Relaxed surfaces of MgSiLi4 (P-3m1)

Miller indices refer to the conventional cell with roughly a = 4.5 Å, c = 10.9 Å. A slab's termination, or an adsorbate's site, needn't be the most stable one. Unless it was free, the lattice is the bulk crystal's, which may come from another functional.

A (10-10) slab (24 Li, 6 Mg and 6 Si atoms), relaxed in r2SCAN with the first 16 atoms held:
36
Lattice="4.5784 0 0 0 10.9386 0 0 0 26.215" pbc="T T F"
Li 2.289 1.552 11.125
Li 2.289 3.985 11.125
Li 2.289 6.954 11.125
Li 2.289 9.386 11.125
Mg 0 0.693 12.447
Si 0 3.37 12.447
Li 0 6.018 12.447
Li 0 8.518 12.447
Li 2.289 2.42 13.768
Li 2.289 4.921 13.768
Si 2.289 7.569 13.768
Mg 2.289 10.245 13.768
Li 0 1.552 15.09
Li 0 3.985 15.09
Li 0 6.954 15.09
Li 0 9.386 15.09
Li 0 3.147 7.345
Li 0 9.165 7.253
Mg 2.289 0.802 8.16
Li 2.289 5.946 8.46
Si 2.289 3.361 8.671
Li 2.289 8.617 8.736
Li 0 4.878 9.67
Si 0 7.602 9.68
Mg 0 10.334 9.738
Li 0 2.38 9.877
Li 2.289 8.559 16.338
Mg 2.289 0.605 16.477
Si 2.289 3.336 16.535
Li 2.289 6.061 16.545
Li 0 2.321 17.478
Si 0 7.578 17.544
Li 0 4.992 17.755
Mg 0 10.137 18.055
Li 2.289 7.791 18.87
Li 2.289 1.773 18.962

A (10-12) slab (32 Li, 8 Mg and 8 Si atoms), relaxed in r2SCAN with the first 17 atoms held:
48
Lattice="4.5784 0 0 0 13.5106 0 0 0 27.0757" pbc="T T F"
Li 2.289 0.899 11.232
Li 2.289 6.121 11.753
Si 0 13.136 11.941
Si 0 4.576 12.265
Li 2.289 11.591 12.454
Li 2.289 3.303 12.975
Li 0 10.113 13.014
Li 0 1.769 13.495
Mg 2.289 8.642 13.58
Mg 0 6.743 13.836
Li 2.289 0.105 13.921
Li 2.289 5.272 14.402
Li 0 12.082 14.442
Li 0 3.794 14.963
Si 2.289 10.809 15.151
Si 2.289 2.249 15.476
Li 0 9.264 15.664
Mg 2.289 0.258 6.986
Mg 0 11.851 7.297
Li 0 2.324 7.622
Li 2.289 4.628 7.783
Li 2.289 9.855 7.995
Li 0 7.85 8.345
Si 2.289 2.089 8.866
Si 2.289 6.829 9.168
Li 0 0.441 9.368
Li 0 5.372 9.602
Li 2.289 12.455 9.644
Mg 0 10.931 10.269
Li 2.289 4.126 10.456
Li 0 2.54 10.633
Mg 2.289 9.005 10.641
Li 0 7.382 11.043
Li 0 1.334 16.413
Li 2.289 8.023 16.427
Li 2.289 12.913 16.715
Mg 0 6.346 16.754
Li 0 11.332 16.947
Mg 2.289 4.241 17.32
Li 2.289 10.118 17.782
Li 2.289 1.402 17.996
Si 0 8.551 18.262
Si 0 13.339 18.588
Li 2.289 7.768 19.129
Li 0 2.416 19.263
Li 0 5.899 19.427
Li 0 10.803 19.601
Li 2.289 13.013 19.756

A (0001) slab (8 Li, 2 Mg and 2 Si atoms), relaxed in r2SCAN:
12
Lattice="4.5784 0 0 -2.2892 3.965 0 0 0 24.1613" pbc="T T F"
Li 0 2.643 7.36
Li 0 0 8.111
Si 2.289 1.322 8.665
Li 0 2.643 9.741
Li 0 0 10.535
Mg 2.289 1.322 11.372
Mg 0 2.643 12.789
Li 0 0 13.626
Li 2.289 1.322 14.421
Si 0 2.643 15.497
Li 0 0 16.051
Li 2.289 1.322 16.801

A (01-12) slab (32 Li, 8 Mg and 8 Si atoms), relaxed in r2SCAN:
48
Lattice="4.5784 0 0 0 13.5106 0 0 0 25.8346" pbc="T T F"
Li 0 10.631 6.263
Li 0 4.206 6.941
Li 2.289 7.177 6.863
Si 2.289 9.805 7.589
Li 0 8.39 7.682
Mg 2.289 2.225 7.79
Li 2.289 4.961 8.388
Li 2.289 12.222 8.651
Mg 0 0.599 8.83
Li 0 10.653 8.838
Si 0 6.087 8.871
Li 2.289 7.877 9.304
Mg 0 3.56 9.876
Li 2.289 10.346 10.482
Li 2.289 0.876 10.566
Li 2.289 5.904 10.657
Li 0 8.049 10.703
Si 0 12.317 10.759
Li 0 5.826 11.96
Li 0 1.218 12.084
Mg 2.289 3.314 12.06
Si 2.289 8.136 12.146
Li 2.289 12.574 12.117
Li 0 10.167 12.289
Li 0 12.653 13.545
Si 2.289 1.173 13.689
Li 2.289 10.246 13.718
Mg 2.289 5.995 13.774
Li 0 8.091 13.75
Li 0 3.483 13.875
Li 0 1.26 15.132
Si 0 10.503 15.075
Li 2.289 3.405 15.177
Li 2.289 8.433 15.269
Li 2.289 12.473 15.353
Mg 0 5.749 15.958
Li 2.289 1.432 16.53
Si 0 3.222 16.963
Mg 0 8.71 17.004
Li 0 12.166 16.997
Li 2.289 10.597 17.184
Li 2.289 4.348 17.446
Mg 2.289 7.084 18.044
Li 0 0.919 18.152
Si 2.289 13.015 18.246
Li 0 5.103 18.894
Li 2.289 2.132 18.972
Li 0 12.189 19.572

A (01-11) slab (24 Li, 6 Mg and 6 Si atoms), relaxed in r2SCAN:
36
Lattice="4.5784 0 0 -2.2892 11.635 0 0 0 25.0961" pbc="T T F"
Li 2.289 8.511 7.271
Mg -0.001 10.393 7.64
Li 0 4.088 7.689
Li 0 1.135 7.777
Li 2.29 6.089 8.246
Si 0 7.942 8.702
Si 2.289 3.655 8.991
Li 2.289 10.243 9.331
Mg 2.289 1.075 9.587
Li 0.001 5.556 9.87
Li 2.289 7.929 10.192
Li 0 3.077 10.354
Li 0 9.849 10.876
Li 2.29 5.085 11.261
Mg 0 0.243 11.543
Li 0 7.486 11.78
Li 2.289 2.733 11.87
Si 2.288 9.364 12.438
Si 0.001 4.974 12.658
Li 0 11.605 13.226
Li 2.289 6.852 13.316
Mg 0 2.46 13.553
Li -0.001 9.252 13.835
Li 2.29 4.488 14.22
Li 2.289 11.261 14.742
Li 0 6.408 14.905
Li 2.288 8.781 15.226
Mg 2.29 1.628 15.509
Li 0 4.095 15.765
Si 0 10.683 16.105
Si 2.29 6.396 16.394
Li 0 8.248 16.85
Li 0 1.567 17.319
Li 2.29 10.249 17.407
Mg 2.29 3.944 17.456
Li 0 5.827 17.825

A (10-11) slab (48 Li, 12 Mg and 12 Si atoms), relaxed in r2SCAN with the first 30 atoms held:
72
Lattice="9.1568 0 0 2.2892 11.635 0 0 0 25.5195" pbc="T T F"
Li 2.289 2.374 10.904
Li 6.868 2.374 10.904
Li 4.578 6.207 10.888
Li 9.157 6.207 10.888
Li 2.289 10.392 10.999
Li 6.868 10.392 10.999
Li 4.578 1.044 11.828
Li 9.157 1.044 11.828
Si 2.289 4.864 11.807
Si 6.868 4.864 11.807
Mg 4.578 9.134 11.949
Mg 9.157 9.134 11.949
Mg 2.289 7.38 12.719
Mg 6.868 7.38 12.719
Li 4.578 3.835 12.84
Li 9.157 3.835 12.84
Si 2.289 0.015 12.861
Si 6.868 0.015 12.861
Li 4.578 6.122 13.668
Li 9.157 6.122 13.668
Li 2.289 2.505 13.763
Li 6.868 2.505 13.763
Li 2.289 10.307 13.78
Li 6.868 10.307 13.78
Li 4.578 1.023 14.632
Li 9.157 1.023 14.632
Li 2.289 4.856 14.615
Li 6.868 4.856 14.615
Li 4.578 9.041 14.727
Li 9.157 9.041 14.727
Li 2.288 6.793 7.093
Li 6.867 6.793 7.093
Li 4.577 3.642 7.541
Li 9.156 3.642 7.541
Li 2.288 1.468 8.025
Li 6.867 1.468 8.025
Mg 2.29 10.743 8.143
Mg 6.868 10.743 8.143
Si 4.578 6.089 8.301
Si 9.156 6.089 8.301
Mg 4.579 8.701 8.59
Mg 9.157 8.701 8.59
Li 2.289 4.927 9.104
Li 6.867 4.927 9.104
Si 4.577 1.487 9.249
Si 9.156 1.487 9.249
Li 2.29 7.369 9.799
Li 6.868 7.369 9.799
Li 4.579 11.586 10.09
Li 9.157 11.586 10.09
Li 4.577 3.901 10.198
Li 9.156 3.901 10.198
Li 4.579 11.336 15.494
Li 9.157 11.336 15.494
Si 4.578 3.538 15.632
Si 9.156 3.538 15.632
Mg 2.289 7.846 15.973
Mg 6.868 7.846 15.973
Li 2.289 2.383 16.196
Li 6.867 2.383 16.196
Mg 4.579 6.05 16.482
Mg 9.157 6.05 16.482
Si 2.29 10.482 16.68
Si 6.869 10.482 16.68
Li 4.579 1.401 17.3
Li 9.157 1.401 17.3
Li 2.289 4.538 17.4
Li 6.868 4.538 17.4
Li 4.578 8.893 17.497
Li 9.157 8.893 17.497
Li 4.578 11.386 18.006
Li 9.157 11.386 18.006

A (12-34) slab (64 Li, 16 Mg and 16 Si atoms), relaxed in r2SCAN with the first 36 atoms held:
96
Lattice="12.1133 0 0 -5.1914 12.4734 0 0 0 25.0117" pbc="T T F"
Mg 6.057 2.289 10.639
Si 1.73 5.356 10.667
Li -2.596 8.398 10.709
Li 5.191 11.311 10.821
Li -0.865 3.522 11.103
Li 2.596 9.699 11.135
Li 6.922 6.375 11.248
Li 3.461 0.079 11.281
Li 4.326 4.763 11.562
Mg 8.652 1.312 11.744
Li 0 7.676 11.674
Si -4.326 10.719 11.716
Mg 1.73 3.009 11.954
Si 9.518 6.076 11.982
Li 5.191 9.119 12.023
Li 0.865 12.032 12.136
Li 6.922 4.242 12.417
Li -1.73 10.42 12.449
Li 11.248 0.799 12.595
Li 2.596 7.095 12.562
Li 0 5.483 12.876
Li 7.787 8.396 12.989
Si 3.461 11.439 13.03
Mg 4.326 2.033 13.058
Mg 9.518 3.729 13.268
Si 5.191 6.796 13.296
Li 0.865 9.839 13.337
Li 1.73 0.278 13.45
Li 2.596 4.962 13.731
Li 6.057 11.14 13.764
Li 6.922 1.519 13.909
Li -1.73 7.816 13.876
Li 7.787 6.204 14.19
Li 3.461 9.117 14.303
Si -0.865 12.159 14.344
Mg 0 2.753 14.372
Li -0.723 2.286 6.627
Li -3.721 10.247 6.673
Li -1.82 6.306 7.036
Li 7.769 5.275 7.394
Li 4.992 2.799 7.638
Mg 2.236 1.105 7.677
Si 8.7 8.158 8.01
Mg 5.553 11.188 8.005
Li 6.052 7.504 8.071
Si 10.162 3.981 8.179
Li 1.988 10.027 8.2
Li 7.825 2.643 8.277
Li -1.059 8.978 8.303
Li 3.501 5.322 8.638
Li 0.688 3.755 8.745
Mg -0.199 12.336 8.872
Mg 10.315 1.572 9.199
Si 4.242 9.223 9.213
Si 5.985 4.621 9.309
Li 8.752 6.159 9.435
Li 1.848 7.72 9.534
Li -2.777 10.609 9.46
Li 6.961 9.271 9.723
Li 3.36 2.844 9.783
Li -0.823 5.829 9.842
Li 2.697 11.886 9.877
Mg 0.771 0.472 10.275
Si 0.083 10.068 10.327
Li 8.635 3.973 10.364
Li 4.418 6.997 10.496
Li -3.553 10.518 14.516
Li 9.535 1.069 14.647
Mg 5.285 4.57 14.736
Si 0.783 7.447 14.685
Li -1.832 5.629 15.134
Li 2.697 2.197 15.229
Li 1.688 11.686 15.17
Li 6.017 8.244 15.288
Li -0.983 9.795 15.478
Li 3.642 6.906 15.552
Li 4.227 11.356 15.576
Si 0.072 0.42 15.703
Mg 7.855 3.469 15.813
Si -3.377 8.292 15.799
Mg 1.064 5.179 16.139
Li 5.369 1.286 16.266
Li -2.636 12.193 16.374
Li 10.345 2.399 16.735
Li 1.924 8.537 16.709
Si 8.008 1.061 16.833
Li -1.122 7.488 16.811
Li 6.926 10.011 16.941
Mg 7.426 6.327 17.007
Si 4.278 9.357 17.002
Mg 3.821 3.936 17.334
Li 1.064 2.242 17.374
Li 5.209 12.24 17.618
Li 2.685 11.209 17.976
Li 4.586 7.268 18.339
Li 6.779 2.755 18.384

A (12-35) slab (72 Li, 18 Mg and 18 Si atoms), relaxed in r2SCAN with the first 42 atoms held:
108
Lattice="12.1133 0 0 2.5957 13.2589 0 0 0 25.4877" pbc="T T F"
Si 10.383 3.909 10.633
Li 11.248 8.278 10.668
Mg 2.596 0.854 10.91
Mg 12.113 12.405 10.869
Li 3.461 4.981 11.11
Si 4.326 9.35 11.145
Li 7.787 2.128 11.248
Li 8.652 6.318 11.405
Li 9.518 10.698 11.433
Li 0.865 3.408 11.582
Li 1.73 7.788 11.61
Li 2.596 11.978 11.767
Si 6.057 4.756 11.87
Li 6.922 9.125 11.905
Mg 10.383 1.701 12.146
Mg 7.787 13.251 12.105
Li 11.248 5.828 12.347
Si 12.113 10.197 12.382
Li 3.461 2.975 12.485
Li 4.326 7.165 12.642
Li 5.191 11.545 12.669
Li 8.652 4.255 12.819
Li 9.518 8.635 12.846
Li 10.383 12.825 13.003
Si 1.73 5.603 13.106
Li 2.596 9.972 13.141
Mg 0.865 0.839 13.342
Mg 6.057 2.548 13.382
Li 6.922 6.675 13.583
Si 7.787 11.043 13.618
Li 11.248 3.822 13.721
Li 12.113 8.012 13.878
Li 12.979 12.392 13.906
Li 4.326 5.102 14.055
Li 5.191 9.482 14.082
Li 3.461 0.413 14.239
Si 9.518 6.45 14.342
Li 10.383 10.819 14.378
Mg 8.652 1.686 14.578
Mg 1.73 3.395 14.619
Li 2.596 7.522 14.819
Si 3.461 11.89 14.854
Li 3.072 7.464 6.61
Li 7.718 0.44 6.847
Li 6.671 4.472 6.92
Li 4.294 3.222 7.498
Mg 13.512 9.828 7.613
Si 5.101 6.447 7.734
Li 10.616 8.323 7.715
Li 1.532 1.074 7.915
Li 7.52 7.183 7.934
Mg 13.436 12.779 8.12
Li 2.677 5.382 8.249
Si 6.692 2.287 8.331
Mg 8.4 10.684 8.325
Li 4.487 0.562 8.542
Li 12.148 3.693 8.581
Si 12.916 7.49 8.655
Li 5.69 8.983 8.676
Li 9.351 2.146 8.819
Li 10.453 6.123 9.235
Li 11.137 10.412 9.249
Li 5.343 4.565 9.318
Li 3.381 7.786 9.284
Mg 3.926 11.424 9.284
Si 2.501 3.023 9.435
Mg 9.613 13.217 9.54
Li 7.847 4.28 9.773
Si 8.761 8.497 9.776
Li 12.015 1.42 9.994
Li 12.984 5.518 10.343
Li 5.954 6.97 10.325
Li 5.126 2.459 10.427
Li 13.785 9.857 10.351
Li 6.592 11.176 10.475
Li 7.252 4.624 15.012
Li 6.122 0.081 15.061
Li 12.172 5.943 15.136
Li 12.973 10.281 15.145
Li 7.89 8.829 15.163
Li 11.346 1.121 15.494
Si 5.083 7.302 15.712
Li 5.997 11.52 15.715
Mg 4.231 2.583 15.948
Si 11.343 12.777 16.052
Mg 9.917 4.375 16.204
Li 2.707 5.388 16.239
Li 10.463 8.014 16.203
Li 8.501 11.235 16.17
Li 3.391 9.676 16.253
Li 1.897 0.395 16.668
Li 8.153 6.817 16.812
Si 13.041 8.309 16.833
Li 6.761 1.979 16.946
Li 13.809 12.107 16.906
Si 4.556 0.254 17.157
Mg 5.444 5.115 17.163
Li 11.166 10.417 17.239
Mg 12.521 3.02 17.368
Li 9.716 1.467 17.573
Li 6.323 8.616 17.554
Li 3.227 7.477 17.773
Si 8.742 9.352 17.753
Mg 12.445 5.972 17.875
Li 9.549 12.578 17.99
Li 3.53 2.101 18.64
Li 7.173 11.327 18.568
Li 10.772 8.336 18.878

A (11-24) slab (48 Li, 12 Mg and 12 Si atoms), relaxed in r2SCAN with the first 26 atoms held:
72
Lattice="7.93 0 0 0 14.2653 0 0 0 24.4483" pbc="T T F"
Li 5.287 10.243 10.267
Li 2.643 3.593 10.671
Li 6.608 0.206 10.821
Mg 6.608 7.45 10.914
Si 2.643 10.972 10.877
Li 0 4.258 11.228
Li 0 11.443 11.271
Li 3.965 0.924 11.422
Li 3.965 8.109 11.465
Si 1.322 1.395 11.816
Mg 5.287 4.917 11.779
Li 5.287 12.161 11.872
Li 1.322 8.774 12.022
Li 6.608 2.124 12.426
Si 6.608 9.502 12.632
Li 2.643 13.002 12.576
Mg 2.643 5.981 12.669
Li 3.965 2.789 12.983
Li 3.965 9.974 13.026
Li 0 6.639 13.221
Li 0 13.72 13.177
Mg 1.322 3.448 13.534
Li 1.322 10.691 13.627
Si 5.287 14.191 13.572
Li 5.287 7.305 13.778
Li 2.643 0.654 14.181
Li 1.621 2.167 6.825
Li 4.649 12.778 6.862
Li 2.829 6.091 7.06
Li 0.133 13.825 7.438
Li 0.215 7.551 7.518
Mg 6.518 10.316 7.601
Si 2.654 14.156 7.668
Li 4.002 3.229 7.862
Mg 5.324 7.588 8.092
Li 1.491 11.732 8.346
Si 1.55 4.29 8.381
Li 5.08 0.657 8.562
Li 6.814 4.77 8.622
Mg 2.872 9.087 8.928
Si 6.596 12.473 9.07
Li 2.542 1.667 9.363
Li 4.022 5.372 9.399
Li 3.925 12.562 9.357
Li 7.903 2.287 9.481
Li 0.203 9.556 9.798
Mg 1.418 6.456 9.883
Si 5.326 2.87 10.129
Li 1.351 13.623 10.068
Si 2.604 8.027 14.319
Li 6.579 11.54 14.38
Mg 6.512 4.442 14.566
Li 7.727 1.341 14.651
Li 3.908 5.526 15.05
Li 0.027 8.611 14.967
Li 5.388 9.231 15.085
Li 4.005 12.601 15.092
Si 1.334 12.69 15.378
Mg 5.058 1.811 15.52
Li 1.116 6.128 15.826
Li 2.85 10.24 15.886
Si 6.38 6.607 16.068
Li 6.439 13.431 16.102
Mg 2.606 3.31 16.356
Li 3.928 7.668 16.587
Mg 1.412 0.582 16.848
Si 5.276 11.007 16.78
Li 7.715 3.347 16.93
Li 7.797 11.338 17.01
Li 5.101 4.806 17.388
Li 6.309 8.731 17.623
Li 3.281 12.385 17.587

A (11-21) slab (40 Li, 10 Mg and 10 Si atoms), relaxed in r2SCAN with the first 24 atoms held:
60
Lattice="7.93 0 0 3.965 11.1755 0 0 0 25.2985" pbc="T T F"
Mg 6.608 10.916 10.551
Li 7.93 0.582 10.727
Li 5.287 1.431 10.904
Si 2.643 2.361 11.099
Li 7.93 2.962 11.225
Li 5.287 3.878 11.417
Li 2.643 4.952 11.641
Li 7.93 5.869 11.833
Si 5.287 6.47 11.959
Li 2.643 7.4 12.154
Li 7.93 8.249 12.331
Mg 5.287 9.09 12.507
Mg 10.573 10.448 12.791
Li 3.965 0.113 12.967
Li 1.322 0.962 13.145
Si 6.608 1.892 13.34
Li 3.965 2.493 13.465
Li 1.322 3.41 13.657
Li 6.608 4.484 13.882
Li 3.965 5.4 14.074
Si 9.252 6.002 14.2
Li 6.608 6.931 14.394
Li 3.965 7.78 14.572
Mg 9.252 8.621 14.748
Li 5.356 4.726 7.159
Li 2.865 7.602 7.627
Li 7.799 5.789 7.691
Li 3.657 0.146 7.772
Si 5.431 7.24 7.779
Li 7.759 8.402 7.827
Mg 5.017 9.819 7.92
Mg 6.558 0.634 8.066
Li 1.21 1.811 8.681
Si 6.755 3.141 8.908
Li 4.188 2.793 9.042
Li 9.21 4.33 9.436
Li 3.849 5.909 9.482
Li 6.433 5.567 9.701
Si 9.251 6.921 9.746
Mg 9.396 9.61 9.992
Li 6.674 7.942 10.051
Li 4.056 8.236 10.114
Li 7.839 0.126 15.184
Li 5.221 0.42 15.247
Mg 6.464 9.928 15.306
Si 2.644 1.441 15.552
Li 5.462 2.795 15.598
Li 8.046 2.453 15.817
Li 2.685 4.032 15.862
Li 7.707 5.569 16.257
Si 5.14 5.221 16.391
Li 2.755 6.551 16.617
Mg 5.337 7.728 17.233
Mg 10.843 9.719 17.379
Si 6.464 1.122 17.52
Li 8.238 8.216 17.527
Li 8.101 11.136 17.471
Li 4.096 2.573 17.607
Li 1.1 0.76 17.671
Li 6.539 3.636 18.139

A (21-33) slab (64 Li, 16 Mg and 16 Si atoms), relaxed in r2SCAN with the first 38 atoms held:
96
Lattice="11.8581 0 0 -0.8839 12.081 0 0 0 25.6147" pbc="T T F"
Li 4.667 2.077 10.706
Li 2.771 11.481 10.751
Li 1.908 8.815 10.857
Si 1.341 6.171 11.085
Li 0.465 3.504 11.186
Li 11.522 0.843 11.318
Mg 8.567 7.567 11.389
Li 7.774 4.907 11.524
Mg 9.846 10.263 11.454
Li 6.974 2.245 11.656
Si 5.214 11.66 11.757
Li 4.647 9.015 11.986
Li 2.771 3.673 12.137
Li 3.784 6.35 12.092
Li 1.908 1.007 12.243
Si 0.457 10.444 12.471
Li -0.419 7.777 12.572
Li 10.639 5.116 12.704
Mg 9.846 2.455 12.84
Mg 7.683 11.84 12.775
Li 6.891 9.18 12.91
Li 6.09 6.518 13.042
Si 5.214 3.852 13.143
Li 4.647 1.208 13.372
Li 1.888 7.946 13.523
Li 2.9 10.623 13.478
Li 1.024 5.28 13.629
Si 0.457 2.636 13.857
Li 10.555 12.05 13.958
Li 9.755 9.389 14.091
Mg 7.683 4.032 14.161
Mg 8.962 6.729 14.226
Li 6.891 1.372 14.296
Li 5.206 10.791 14.429
Si 4.33 8.125 14.53
Li 3.763 5.481 14.758
Li 1.888 0.138 14.909
Li 2.9 2.815 14.864
Li 4.263 10.326 6.82
Mg 9.019 11.094 6.814
Li 7.853 1.469 7.329
Mg -0.139 9.921 7.358
Si 6.671 10.87 7.79
Li 2.882 0.045 8.022
Li 6.281 8.41 8.018
Li 4.401 2.602 8.182
Li 5.512 5.399 8.343
Mg 11.685 0.953 8.423
Li 0.404 3.716 8.437
Li 1.213 7.184 8.392
Si 2.233 9.613 8.452
Li 8.964 8.967 8.711
Li 7.98 5.635 8.988
Si 6.76 3.216 9.067
Li 6.49 0.59 9.379
Li 4.609 10.151 9.423
Li 3.648 7.479 9.46
Li 9.121 0.022 9.615
Si 2.136 1.906 9.656
Mg 9.398 3.032 9.65
Li 2.671 4.484 9.656
Mg 10.754 5.876 9.957
Li -0.294 8.594 10.015
Li 0.452 11.193 9.987
Li 6.886 9.962 10.339
Si 6.085 7.284 10.368
Li 5.458 4.692 10.759
Li 0.213 9.603 14.856
Si -0.414 7.011 15.246
Li 10.643 4.333 15.276
Li 5.219 3.102 15.627
Li 5.965 5.702 15.6
Mg 6.775 8.419 15.658
Si 4.419 0.308 15.959
Li 9.292 2.193 16
Li 3 9.812 15.959
Mg 8.131 11.264 15.965
Li 0.065 1.625 16.236
Li 1.062 4.145 16.192
Li 2.023 6.817 16.155
Si 10.769 11.08 16.548
Li 9.549 8.661 16.626
Li 8.565 5.328 16.904
Mg 6.728 1.262 17.192
Si 3.438 4.683 17.163
Li 4.458 7.111 17.222
Li 5.267 10.58 17.178
Li 0.159 8.897 17.271
Li 1.27 11.694 17.433
Li 3.673 2.17 17.593
Li 11.248 5.886 17.596
Si 10.858 3.425 17.825
Li 10.56 0.746 18.285
Mg 5.81 4.374 18.257
Mg 8.51 3.201 18.801
Li 1.408 3.97 18.795

A (21-30) slab (56 Li, 14 Mg and 14 Si atoms), relaxed in r2SCAN with the first 32 atoms held:
84
Lattice="10.9386 0 0 0 12.1133 0 0 0 24.8104" pbc="T T F"
Mg 0.693 6.057 10.657
Si 3.37 6.057 10.657
Li 6.018 6.057 10.657
Li 8.518 6.057 10.657
Li 2.42 3.461 11.156
Li 4.921 3.461 11.156
Si 7.569 3.461 11.156
Mg 10.245 3.461 11.156
Li 1.552 0.865 11.656
Li 3.985 0.865 11.656
Li 6.954 0.865 11.656
Li 9.386 0.865 11.656
Mg 0.693 10.383 12.155
Si 3.37 10.383 12.155
Li 6.018 10.383 12.155
Li 8.518 10.383 12.155
Li 2.42 7.787 12.655
Li 4.921 7.787 12.655
Si 7.569 7.787 12.655
Mg 10.245 7.787 12.655
Li 1.552 5.191 13.155
Li 3.985 5.191 13.155
Li 6.954 5.191 13.155
Li 9.386 5.191 13.155
Mg 0.693 2.596 13.654
Si 3.37 2.596 13.654
Li 6.018 2.596 13.654
Li 8.518 2.596 13.654
Li 2.42 0 14.154
Li 4.921 0 14.154
Si 7.569 0 14.154
Mg 10.245 0 14.154
Li 9.122 0.041 7.323
Li 3.24 0.043 7.39
Mg 0.977 9.88 7.364
Li 5.87 10.459 7.593
Li 5.373 7.567 7.751
Li 8.488 9.322 7.79
Mg 10.409 7.167 7.915
Si 3.499 9.575 7.906
Si 7.837 6.877 8.329
Li 2.538 7.157 8.252
Li 9.581 4.581 8.541
Li 1.578 4.205 8.748
Li 4.139 4.25 8.841
Li 7.033 4.518 8.766
Mg 0.662 1.533 8.9
Li 5.862 1.508 9.133
Si 3.28 1.827 9.312
Li 8.559 1.764 9.396
Si 7.523 11.373 9.506
Mg 10.216 11.095 9.607
Li 2.374 11.277 9.735
Li 4.805 11.165 9.806
Li 6.863 8.74 10.017
Li 1.432 8.769 10.005
Li 9.305 8.439 10.216
Li 3.923 8.603 10.249
Li 7.016 9.567 14.561
Li 1.634 9.731 14.595
Li 4.075 9.43 14.794
Li 9.507 9.401 14.805
Li 6.134 7.005 15.005
Li 8.565 6.893 15.076
Mg 0.723 7.075 15.203
Si 3.416 6.797 15.304
Li 2.38 4.292 15.415
Si 7.659 4.23 15.498
Li 5.077 4.549 15.677
Mg 10.276 4.523 15.911
Li 3.906 1.539 16.045
Li 6.799 1.807 15.969
Li 9.361 1.851 16.062
Li 1.357 1.476 16.269
Si 3.101 11.293 16.481
Li 8.4 11.013 16.558
Si 7.439 8.595 16.904
Mg 0.53 11.003 16.896
Li 2.45 8.848 17.02
Li 5.566 10.603 17.06
Li 5.068 7.71 17.218
Li 7.699 6.013 17.42
Mg 9.961 8.29 17.446
Li 1.817 6.016 17.488
